Relaxed structures from a DFT study of the reaction MoO2Cl2 → MoO2Cl* + Cl* (dissociative adsorption) on bare Nb(110)

They can include metastable forms and reference structures, such as a clean host or a free molecule. Learned potentials proposed many of the starting structures, and made any amorphous part.

A slab (Cl2MoNb64O2), relaxed in r2SCAN+rVV10 with the first 32 atoms held:
69
Lattice="11.4108 0 0 -3.8036 10.7582 0 0 0 22.5" pbc="T T F"
Nb 0.951 1.345 6
Nb 3.804 1.345 6
Nb 6.656 1.345 6
Nb 9.509 1.345 6
Nb 0 4.034 6
Nb 2.853 4.034 6
Nb 5.705 4.034 6
Nb 8.558 4.034 6
Nb -0.951 6.724 6
Nb 1.902 6.724 6
Nb 4.755 6.724 6
Nb 7.607 6.724 6
Nb -1.902 9.413 6
Nb 0.951 9.413 6
Nb 3.804 9.413 6
Nb 6.656 9.413 6
Nb 0 0 8.329
Nb 2.853 0 8.329
Nb 5.705 0 8.329
Nb 8.558 0 8.329
Nb -0.951 2.69 8.329
Nb 1.902 2.69 8.329
Nb 4.755 2.69 8.329
Nb 7.607 2.69 8.329
Nb -1.902 5.379 8.329
Nb 0.951 5.379 8.329
Nb 3.804 5.379 8.329
Nb 6.656 5.379 8.329
Nb -2.853 8.069 8.329
Nb 0 8.069 8.329
Nb 2.853 8.069 8.329
Nb 5.705 8.069 8.329
Nb 6.632 1.362 10.579
Nb -0.944 6.719 10.628
Nb 7.621 6.702 10.63
Nb -1.877 9.408 10.63
Nb 9.529 1.346 10.658
Nb 0.942 1.353 10.653
Nb 3.754 1.385 10.673
Nb -0.015 4.043 10.695
Nb 5.651 4.067 10.673
Nb 8.561 4.055 10.652
Nb 1.888 6.734 10.695
Nb 4.744 6.729 10.653
Nb 0.932 9.404 10.651
Nb 3.809 9.394 10.658
Nb 6.702 9.381 10.666
Nb 2.833 4.048 10.756
Nb 5.638 0.076 12.815
Nb 7.512 2.727 12.815
Nb 2.799 0.044 12.903
Nb 6.596 5.415 12.903
Nb 9.499 5.385 12.907
Nb 0.829 5.465 12.926
Nb 5.841 7.915 12.888
Nb -2.777 8.015 12.902
Nb -0.009 8.076 12.908
Nb -3.613 10.681 12.888
Nb 4.891 10.661 12.944
Nb 10.315 2.553 13.017
Nb 1.806 2.7 13.033
Nb 3.761 5.466 13.033
Nb 2.932 8.25 13.017
Nb 4.683 2.74 13.175
O 8.797 1.595 14.2
O 3.331 10.001 14.2
Mo 6.721 1.299 14.71
Cl 2.245 4.464 14.856
Cl 4.991 2.522 15.741

A slab (Cl2MoNb64O2), relaxed in r2SCAN+rVV10 with the first 32 atoms held:
69
Lattice="11.4108 0 0 -3.8036 10.7582 0 0 0 22.5" pbc="T T F"
Nb 0.951 1.345 6
Nb 3.804 1.345 6
Nb 6.656 1.345 6
Nb 9.509 1.345 6
Nb 0 4.034 6
Nb 2.853 4.034 6
Nb 5.705 4.034 6
Nb 8.558 4.034 6
Nb -0.951 6.724 6
Nb 1.902 6.724 6
Nb 4.754 6.724 6
Nb 7.607 6.724 6
Nb -1.902 9.413 6
Nb 0.951 9.413 6
Nb 3.804 9.413 6
Nb 6.656 9.413 6
Nb 0 0 8.329
Nb 2.853 0 8.329
Nb 5.705 0 8.329
Nb 8.558 0 8.329
Nb -0.951 2.69 8.329
Nb 1.902 2.69 8.329
Nb 4.754 2.69 8.329
Nb 7.607 2.69 8.329
Nb -1.902 5.379 8.329
Nb 0.951 5.379 8.329
Nb 3.804 5.379 8.329
Nb 6.656 5.379 8.329
Nb -2.853 8.069 8.329
Nb 0 8.069 8.329
Nb 2.853 8.069 8.329
Nb 5.705 8.069 8.329
Nb 0.996 1.34 10.636
Nb 3.805 1.341 10.647
Nb 9.499 1.328 10.572
Nb 0.021 4.059 10.618
Nb 1.895 6.731 10.626
Nb 0.958 9.408 10.64
Nb 6.625 1.356 10.677
Nb 2.848 4.04 10.688
Nb 5.678 4.053 10.716
Nb 8.528 4.062 10.668
Nb -0.947 6.708 10.658
Nb 4.73 6.724 10.659
Nb 7.622 6.743 10.66
Nb -1.88 9.391 10.673
Nb 3.797 9.409 10.682
Nb 6.679 9.388 10.688
Nb -0.924 2.715 12.744
Nb 5.68 0.041 12.931
Nb 8.555 0.048 12.911
Nb 0.944 5.398 12.866
Nb 3.705 5.424 12.935
Nb 0.001 8.017 12.901
Nb 2.796 8.065 12.896
Nb 5.734 8.054 12.94
Nb -0.807 10.687 12.893
Nb 1.833 2.605 13.038
Nb 4.687 2.666 13.008
Nb 7.602 2.741 12.971
Nb 6.588 5.548 12.972
Nb -2.747 7.99 12.963
Nb -3.65 10.756 12.989
Nb 9.462 5.302 13.055
O 0.327 1.7 14.25
O 9.103 3.505 14.259
Mo 9.588 1.502 14.663
Cl 5.325 4.329 14.824
Cl 6.291 9.769 14.962
